Relaxed surfaces of LaTiN2 (Pmmn)

Miller indices refer to the conventional cell with roughly a = 3.5 Å, b = 4.1 Å, c = 7.8 Å. A slab's termination, or an adsorbate's site, needn't be the most stable one. Unless it was free, the lattice is the bulk crystal's, which may come from another functional.

A (001) slab (4 La, 8 N and 4 Ti atoms), relaxed in r2SCAN:
16
Lattice="3.5097 0 0 0 4.0983 0 0 0 28.7208" pbc="T T F"
La 0.877 1.025 7.86
N 2.632 3.074 7.936
Ti 2.632 3.074 9.864
N 2.632 1.025 9.953
N 0.877 3.074 10.918
Ti 0.877 1.025 11.104
N 0.877 1.025 13.075
La 2.632 3.074 13.122
La 0.877 1.025 15.599
N 2.632 3.074 15.646
Ti 2.632 3.074 17.617
N 2.632 1.025 17.802
N 0.877 3.074 18.768
Ti 0.877 1.025 18.857
N 0.877 1.025 20.785
La 2.632 3.074 20.86

A (101) slab (8 La, 16 N and 8 Ti atoms), relaxed in r2SCAN:
32
Lattice="4.0983 0 0 0 8.5346 0 0 0 27.8563" pbc="T T F"
La 1.025 5.482 7.844
N 1.025 2.818 8.565
Ti 3.074 2.931 8.826
N 1.025 7.562 8.994
N 3.074 4.93 9.102
Ti 1.025 1.045 9.526
N 3.074 1.091 9.687
La 3.074 7.202 10.257
La 1.025 4.134 11.025
N 1.025 1.487 11.565
Ti 3.074 1.688 11.65
N 1.025 6.554 12.165
N 3.074 3.492 12.635
Ti 1.025 8.307 12.838
N 3.074 0.127 12.973
La 3.074 5.716 13.646
La 1.025 2.694 14.21
N 1.025 8.282 14.884
Ti 3.074 0.102 15.018
N 1.025 4.917 15.221
N 3.074 1.856 15.691
Ti 1.025 6.721 16.207
N 3.074 6.923 16.291
La 3.074 4.275 16.831
La 1.025 1.208 17.599
N 1.025 7.318 18.17
Ti 3.074 7.365 18.33
N 1.025 3.48 18.755
N 3.074 0.848 18.862
Ti 1.025 5.478 19.031
N 3.074 5.591 19.291
La 3.074 2.927 20.012

A (103) slab (10 La, 20 N and 10 Ti atoms), relaxed in r2SCAN:
40
Lattice="4.0983 0 0 0 13.0913 0 0 0 27.1345" pbc="T T F"
N 1.025 12.957 8.339
La 3.074 11.918 8.715
N 1.025 3.286 9.105
Ti 3.074 3.272 9.367
Ti 1.025 1.237 9.544
La 1.025 5.737 9.713
N 3.074 1.379 9.855
N 1.025 10.362 10.167
N 3.074 4.528 10.838
La 3.074 9.003 10.844
N 1.025 0.488 11.537
Ti 3.074 0.539 11.64
Ti 1.025 11.514 11.632
N 1.025 7.468 11.836
N 3.074 11.623 11.814
La 1.025 3.121 12.087
La 3.074 6.091 12.802
N 3.074 1.792 13.185
Ti 1.025 8.67 13.472
N 3.074 8.791 13.55
N 1.025 10.724 13.584
Ti 3.074 10.844 13.663
N 1.025 4.631 13.95
La 1.025 0.333 14.332
La 3.074 3.303 15.047
N 1.025 7.891 15.32
N 3.074 12.046 15.299
Ti 1.025 5.885 15.495
Ti 3.074 8 15.502
N 3.074 5.935 15.597
N 1.025 1.895 16.296
La 1.025 10.512 16.291
N 3.074 9.153 16.967
N 1.025 5.044 17.279
La 3.074 0.686 17.422
Ti 3.074 5.187 17.591
Ti 1.025 3.152 17.767
N 3.074 3.138 18.03
La 1.025 7.597 18.42
N 3.074 6.558 18.796

A (102) slab (8 La, 16 N and 8 Ti atoms), relaxed in r2SCAN:
32
Lattice="4.0983 0 0 0 10.4782 0 0 0 25.6483" pbc="T T F"
N 1.025 0.415 8.357
N 1.025 3.895 8.428
La 1.025 6.379 8.575
Ti 3.074 3.926 8.682
La 3.074 9.878 8.863
Ti 1.025 1.952 9.288
N 3.074 2.232 9.596
N 3.074 5.436 9.885
N 1.025 8.446 10.437
N 1.025 1.481 11.376
Ti 3.074 1.586 11.446
La 1.025 4.229 11.392
La 3.074 7.344 11.525
Ti 1.025 9.933 11.726
N 3.074 10.065 11.871
N 3.074 3.143 12.702
N 1.025 6.058 12.946
N 1.025 9.614 13.777
Ti 3.074 9.746 13.923
La 1.025 1.857 14.124
Ti 1.025 7.615 14.202
La 3.074 4.972 14.256
N 3.074 7.72 14.272
N 3.074 0.754 15.211
N 1.025 3.765 15.764
N 1.025 6.968 16.052
Ti 3.074 7.249 16.36
La 1.025 9.801 16.785
Ti 1.025 5.275 16.966
La 3.074 2.822 17.074
N 3.074 5.306 17.22
N 3.074 8.786 17.291
